Relaxed structures: I4/mmm Sr4P2O(001) on I4/mmm Ca4P2O(001)

4 cells of Sr4P2O(001) on 5 of Ca4P2O(001), with [100] along [2-10]; the film is strained by +4.5% and +4.5% in the plane and −2.0% along its normal. The learned potential PET-MAD placed the film on the substrate, for up to three pairs of terminations. DFT then relaxed up to 6 Å on each side of the interface, with the rest of the substrate held and the rest of the film rigid, and the same atoms of each slab alone.

The interface (60 Ca, 27 O, 54 P and 48 Sr atoms), relaxed in r2SCAN+rVV10:
189
Lattice="4.4829 8.9659 0 -8.9659 4.4829 0 0 0 57.6" pbc="T T F"
Ca 0.003 0.005 6.99
Ca -4.48 4.488 6.99
Ca 0.002 4.488 6.99
Ca -4.48 8.971 6.99
Ca 0.003 8.971 6.99
P -2.247 2.239 7.439
P -6.73 6.722 7.439
P -2.247 6.722 7.439
P 2.236 6.722 7.439
P -2.247 11.205 7.439
Ca -0.003 2.241 9.503
Ca -6.727 4.482 9.5
O -4.484 4.481 9.459
Ca -2.244 4.482 9.5
O -0.001 4.481 9.459
Ca 2.239 4.482 9.5
Ca -4.486 6.724 9.503
Ca -0.003 6.724 9.503
O -4.484 8.964 9.459
Ca -2.244 8.965 9.5
O -0.001 8.964 9.459
Ca 2.239 8.965 9.5
O 4.482 8.964 9.459
Ca -4.486 11.207 9.503
Ca -0.003 11.207 9.503
P -2.241 2.241 11.559
P -6.724 6.724 11.559
P -2.241 6.724 11.559
P 2.241 6.724 11.559
P -2.241 11.207 11.559
Ca 0 0 12.119
Ca -4.483 4.483 12.119
Ca 0 4.483 12.119
Ca -4.483 8.966 12.119
Ca 0 8.966 12.119
Ca -2.241 2.241 14.422
Ca -6.724 6.724 14.422
Ca -2.241 6.724 14.422
Ca 2.241 6.724 14.422
Ca -2.241 11.207 14.422
P 0 0 14.982
P -4.483 4.483 14.982
P 0 4.483 14.982
P -4.483 8.966 14.982
P 0 8.966 14.982
Ca -4.483 2.241 17.023
O -2.241 2.241 17.023
Ca 0 2.241 17.023
Ca -6.724 4.483 17.023
Ca -2.241 4.483 17.023
Ca 2.241 4.483 17.023
O -6.724 6.724 17.023
Ca -4.483 6.724 17.023
O -2.241 6.724 17.023
Ca 0 6.724 17.023
O 2.241 6.724 17.023
Ca -2.242 8.966 17.023
Ca 2.241 8.966 17.023
Ca -4.483 11.207 17.023
O -2.241 11.207 17.023
P 0 0 19.064
P -4.483 4.483 19.064
P 0 4.483 19.064
P -4.483 8.966 19.064
P 0 8.966 19.064
Ca -2.241 2.241 19.623
Ca -6.724 6.724 19.623
Ca -2.241 6.724 19.623
Ca 2.241 6.724 19.623
Ca -2.241 11.207 19.623
Ca 0 0 21.926
Ca -4.483 4.483 21.926
Ca 0 4.483 21.926
Ca -4.483 8.966 21.926
Ca 0 8.966 21.926
P -2.241 2.241 22.486
P -6.724 6.724 22.486
P -2.241 6.724 22.486
P 2.241 6.724 22.486
P -2.241 11.207 22.486
Ca -4.493 6.71 24.382
Ca -2.199 8.976 24.375
O -0.006 8.988 24.4
Ca 0.002 2.208 24.483
O -4.467 4.503 24.522
Ca -2.223 4.481 24.54
Ca -6.723 8.95 24.511
O -4.447 8.959 24.499
Ca 2.196 8.969 24.485
O 4.442 8.964 24.501
Ca -4.49 11.226 24.479
Ca -4.502 2.277 24.559
O 0.003 4.445 24.556
Ca -6.741 4.506 24.705
Ca 0.022 6.722 24.661
P 2.236 6.582 26.547
P -2.296 2.216 26.639
P -6.556 6.775 26.6
P -2.182 6.844 26.566
P -2.373 11.242 26.567
Ca -4.242 8.853 26.809
Ca 0.161 4.043 27.183
Ca -4.266 4.934 27.233
Ca 3.937 8.806 27.264
Ca -0.354 9.34 27.375
Sr 2.717 5.563 29.246
Sr -6.779 3.508 29.386
Sr -1.425 6.561 29.507
Sr -2.482 2.334 29.737
P 0.288 4.023 30.12
P -4.013 5.057 30.142
P 3.476 8.276 30.116
P -1.212 9.742 30.172
Sr -5.833 6.596 32.15
Sr 0.88 8.808 32.23
Sr -0.275 1.267 32.342
O -2.628 2.183 32.441
Sr -4 11.283 32.441
Sr -4.966 3.161 32.468
Sr -1.737 4.548 32.476
Sr -2.627 8.088 32.46
O -7.114 4.441 32.565
Sr 1.618 5.405 32.57
O -0.54 6.743 32.616
O -5.007 8.975 32.556
P 0.642 3.345 34.454
P -3.841 5.587 34.454
P 2.884 7.828 34.454
P -1.599 10.07 34.454
Sr -2.723 2.225 35.1
Sr -7.206 4.467 35.1
Sr -0.482 6.708 35.1
Sr -4.965 8.95 35.1
Sr 0.638 3.347 37.454
Sr -3.844 5.588 37.454
Sr 2.88 7.83 37.454
Sr -1.603 10.071 37.454
P -2.724 2.221 38.1
P -7.207 4.463 38.1
P -0.483 6.704 38.1
P -4.966 8.945 38.1
Sr -0.48 1.103 40.183
Sr -4.963 3.345 40.183
O 0.638 3.347 40.181
Sr -1.603 4.466 40.183
O -3.845 5.588 40.181
Sr 1.761 5.586 40.183
Sr -6.086 6.707 40.183
Sr -2.722 7.828 40.183
O 2.88 7.83 40.181
Sr 0.638 8.949 40.183
O -1.603 10.071 40.181
Sr -3.845 11.19 40.183
P -2.72 2.224 42.266
P -7.203 4.466 42.266
P -0.479 6.707 42.266
P -4.962 8.949 42.266
Sr 0.639 3.346 42.913
Sr -3.844 5.588 42.913
Sr 2.88 7.829 42.913
Sr -1.603 10.071 42.913
Sr -2.724 2.226 45.267
Sr -7.207 4.467 45.267
Sr -0.482 6.709 45.267
Sr -4.965 8.95 45.267
P 0.638 3.342 45.913
P -3.845 5.583 45.913
P 2.879 7.825 45.913
P -1.604 10.066 45.913
Sr -0.481 1.107 48.036
Sr -4.964 3.349 48.036
Sr -1.6 4.468 48.034
Sr 1.76 5.59 48.036
Sr -6.083 6.71 48.034
Sr -2.723 7.831 48.036
Sr 0.641 8.951 48.034
Sr -3.842 11.193 48.034
O -2.72 2.225 48.121
O -7.203 4.466 48.121
O -0.478 6.708 48.121
O -4.961 8.949 48.121
P 0.642 3.34 50.107
P -3.841 5.581 50.107
P 2.883 7.822 50.107
P -1.6 10.064 50.107
Sr -2.722 2.233 50.664
Sr -7.205 4.474 50.664
Sr -0.481 6.716 50.664
Sr -4.963 8.957 50.664

The strained slab of I4/mmm Sr4P2O(001) alone (12 O, 24 P and 48 Sr atoms), relaxed in r2SCAN+rVV10:
84
Lattice="4.4829 8.9659 0 -8.9659 4.4829 0 0 0 34.56" pbc="T T F"
Sr -2.558 2.571 6.831
Sr -7.375 4.128 6.831
Sr -0.656 6.365 6.829
Sr -4.797 9.293 6.83
P 0.463 3.434 7.386
P -3.675 5.503 7.384
P 3.051 7.745 7.384
P -1.777 10.161 7.386
O -2.728 2.228 9.348
O -7.209 4.47 9.348
Sr -6.115 6.724 9.266
O -0.486 6.711 9.346
O -4.968 8.952 9.346
Sr 0.61 8.964 9.263
Sr -0.497 1.088 9.425
Sr -4.961 3.367 9.429
Sr 1.765 5.611 9.425
Sr -2.737 7.814 9.426
Sr -1.591 4.462 9.612
Sr -3.835 11.188 9.611
P 0.642 3.346 11.557
P -3.841 5.587 11.557
P 2.883 7.829 11.557
P -1.6 10.07 11.557
Sr -2.724 2.226 12.204
Sr -7.207 4.467 12.204
Sr -0.482 6.709 12.204
Sr -4.965 8.95 12.204
Sr 0.638 3.347 14.557
Sr -3.845 5.589 14.557
Sr 2.88 7.83 14.557
Sr -1.603 10.072 14.557
P -2.725 2.222 15.204
P -7.208 4.463 15.204
P -0.483 6.705 15.204
P -4.966 8.946 15.204
Sr -0.48 1.104 17.287
Sr -4.963 3.345 17.287
O 0.638 3.347 17.285
Sr -1.603 4.466 17.286
O -3.845 5.589 17.285
Sr 1.761 5.587 17.287
Sr -6.086 6.708 17.286
Sr -2.722 7.828 17.287
O 2.879 7.83 17.285
Sr 0.638 8.949 17.286
O -1.603 10.072 17.285
Sr -3.845 11.191 17.286
P -2.72 2.225 19.37
P -7.203 4.466 19.37
P -0.479 6.708 19.37
P -4.962 8.949 19.37
Sr 0.639 3.347 20.017
Sr -3.844 5.588 20.017
Sr 2.88 7.83 20.017
Sr -1.603 10.071 20.017
Sr -2.724 2.226 22.37
Sr -7.207 4.468 22.37
Sr -0.482 6.709 22.37
Sr -4.965 8.951 22.37
P 0.637 3.342 23.017
P -3.846 5.584 23.017
P 2.879 7.825 23.017
P -1.604 10.067 23.017
Sr -0.482 1.107 25.14
Sr -4.965 3.349 25.14
Sr -1.601 4.469 25.138
Sr 1.76 5.59 25.14
Sr -6.084 6.71 25.138
Sr -2.723 7.832 25.14
Sr 0.641 8.952 25.138
Sr -3.842 11.193 25.138
O -2.72 2.225 25.225
O -7.203 4.467 25.225
O -0.479 6.708 25.225
O -4.962 8.95 25.225
P 0.641 3.34 27.21
P -3.842 5.582 27.21
P 2.883 7.823 27.21
P -1.6 10.064 27.21
Sr -2.722 2.233 27.767
Sr -7.205 4.475 27.767
Sr -0.481 6.716 27.767
Sr -4.964 8.957 27.767
